Relaxed surfaces of RbS6Sc4 (C2/m)

Miller indices refer to the conventional cell with roughly a = 6.4 Å, b = 11.2 Å, c = 14.0 Å, beta = 98.9°. A slab's termination, or an adsorbate's site, needn't be the most stable one. Unless it was free, the lattice is the bulk crystal's, which may come from another functional.

A (001) slab (2 Rb, 12 S and 8 Sc atoms), relaxed in r2SCAN:
22
Lattice="6.4391 0 0 -3.2181 5.5773 0 0 0 29.7324" pbc="T T F"
Rb -0.006 3.723 8.215
S 1.078 1.842 10.443
S 4.298 0.008 10.455
S 4.277 3.713 10.454
Sc 2.14 0.002 11.801
Sc -1.067 1.855 11.801
Sc 2.14 3.706 11.801
S 3.253 1.854 13.366
S -0.019 3.744 13.366
S 3.201 5.542 13.366
Sc 4.29 3.713 14.866
Sc 1.073 5.573 14.866
S 5.328 1.854 16.366
S 2.162 3.744 16.366
S -1.057 5.542 16.366
Sc 0.002 0.002 17.931
Sc 3.209 1.854 17.932
Sc 0.002 3.707 17.931
S 1.063 1.867 19.289
S 4.283 3.701 19.278
S 1.086 5.573 19.278
Rb -1.07 5.563 21.517

A (001) slab with S12Sc8 beyond the crystal's formula (6 Rb, 48 S and 32 Sc atoms), relaxed in r2SCAN:
86
Lattice="6.4391 0 0 -0.003 11.1545 0 0 0 43.5647" pbc="T T F"
Rb 6.427 3.724 8.125
S 4.297 0.019 10.435
S 4.296 7.427 10.435
S 1.077 9.301 10.44
S 1.07 1.871 10.452
S 4.275 3.723 10.455
S 1.069 5.576 10.453
Sc 2.155 7.463 11.713
Sc 5.37 9.301 11.693
Sc 2.155 11.139 11.713
Sc 5.348 1.848 11.759
Sc 2.14 3.723 11.78
Sc 5.347 5.599 11.759
S 3.276 9.301 13.343
S 6.416 0.046 13.356
S 3.187 1.816 13.355
S 0.038 3.723 13.367
S 3.186 5.631 13.355
S 6.414 7.401 13.356
Sc 4.29 0.001 14.852
Sc 1.071 1.86 14.856
Sc 1.07 5.587 14.857
Sc 4.288 7.447 14.852
S 2.163 0.034 16.358
S 5.379 1.833 16.356
S 2.106 3.724 16.358
S 5.377 5.614 16.355
S 2.162 7.413 16.358
S 5.328 9.301 16.356
Sc 3.221 1.869 17.923
Sc 6.429 3.723 17.922
Sc 3.22 5.578 17.924
Sc -0.002 7.449 17.919
Sc 3.206 9.301 17.92
Sc -0.003 11.152 17.92
S 4.292 0.008 19.275
S 1.067 1.864 19.273
S 4.293 3.72 19.281
S 1.071 5.587 19.273
S 4.284 7.442 19.275
S 1.069 9.297 19.283
Rb 2.144 0.01 21.782
Rb 2.136 3.724 21.782
Rb 5.363 5.591 21.783
Rb 5.355 9.305 21.782
S 6.43 0.018 24.282
S 3.214 1.872 24.29
S 6.428 3.728 24.291
S 3.206 5.594 24.284
S 6.432 7.451 24.292
S 3.207 9.306 24.29
Sc 4.293 0.014 25.644
Sc 1.062 1.865 25.646
Sc 4.279 3.737 25.641
Sc 1.069 5.591 25.642
Sc 4.277 7.446 25.642
Sc 1.06 9.317 25.645
S 2.171 0.014 27.208
S 5.337 1.902 27.206
S 2.122 3.701 27.209
S 5.392 5.591 27.207
S 2.12 7.481 27.208
S 5.335 9.281 27.207
Sc 3.211 1.868 28.712
Sc 6.428 3.728 28.708
Sc 6.427 7.455 28.708
Sc 3.209 9.314 28.712
S 4.222 0.014 30.222
S 1.085 1.914 30.209
S 4.313 3.684 30.21
S 1.021 5.591 30.198
S 4.312 7.498 30.21
S 1.083 9.268 30.209
Sc 2.152 3.715 31.805
Sc 5.358 5.591 31.785
Sc 2.151 7.467 31.806
Sc 2.129 0.014 31.872
Sc 5.343 1.852 31.852
Sc 5.341 9.33 31.852
S 6.421 0.014 33.125
S 3.203 1.887 33.129
S 6.43 3.738 33.112
S 3.224 5.591 33.11
S 6.429 7.444 33.112
S 3.201 9.295 33.13
Rb 1.071 5.59 35.44
